Crystal record: TaNi6Sn (P4/mmm)

This crystal was built from TaNi6In (P4/mmm; itself a constructed crystal) by replacing In by Sn.

How was it computed?
Our DFT code relaxed the cell in r2SCAN, with our DFT code's soft PAW datasets, plane waves to 500 eV, Gaussian smearing of 0.1 eV. A copy was also relaxed with PBEsol (our DFT code).

Computing times, on virtual CPUs of a shared AMD EPYC server
Method | k-points | One run
r2SCAN (our DFT code) | 11×11×6 | 73 s on 1 CPU
PBEsol (our DFT code) | 11×11×6 | 48 s on 1 CPU
MS0 (VASP) | 11×11×6 | not given
LAK (VASP) | 11×11×6 | not given
HSE06 (our DFT code) | 9×9×5 | 30 s on 8 CPUs
HISS+SOC (our DFT code) | 9×9×5 | 2 min on 16 CPUs
One run is the wall time to compute the 8-atom cell from scratch, at fixed geometry with those k-points, plus any analysis of its bands, orbitals and charges, which differs between methods.

The properties listed below are for a state with no moment on Ni. The resistivity is only the part that phonons cause in a perfect, ordered crystal, by the Boltzmann equation with harmonic phonons and no thermal expansion. In tests, half of 74 compounds measured 1.1 to 2 times r2SCAN's value, or 1.2 to 2.1 times PBEsol's, in part from their defects. A quarter measured more, carbides often several times as much, and a few about a third less than was computed. Spin-orbit coupling is left out, and can matter with Ta: in tests with Ta, W, Re, Ir and Pt, leaving it out put the resistivity 4 to 36% low. The mean over directions is the inverse of the mean conductivity, and is near a polycrystal's value.

Where are the atoms?
data_TaNi6Sn
_symmetry_space_group_name_H-M 'P4/mmm'
_symmetry_Int_Tables_number 123
_cell_length_a 3.665
_cell_length_b 3.665
_cell_length_c 7.315
_cell_angle_alpha 90
_cell_angle_beta 90
_cell_angle_gamma 90
loop_
_atom_site_label
_atom_site_fract_x
_atom_site_fract_y
_atom_site_fract_z
Ni1 0.5 0.5 0
Ni2 0.5 0.5 0.5
Ni3 0 0.5 0.241
Sn1 0 0 0.5
Ta1 0 0 0

What does the calculation predict?
Property | Method and value
Formation energy (eV/atom) | r2SCAN gives −0.237, PBEsol gives −0.309
Volume per atom (Å³) | r2SCAN gives 12.28, PBEsol gives 12.17
Resistivity from phonons at 300 K (mean over directions), in μΩ cm | r2SCAN gives 38.0, PBEsol gives 37.0
Bulk modulus (GPa) | PBEsol gives 212

It has no band gap in r2SCAN, and the states at the Fermi level are mainly Ni d. It has none in HSE06 or HISS+SOC either.

What is known of its stability?
At 0 K, r2SCAN finds no imaginary vibration in a supercell of 256 atoms.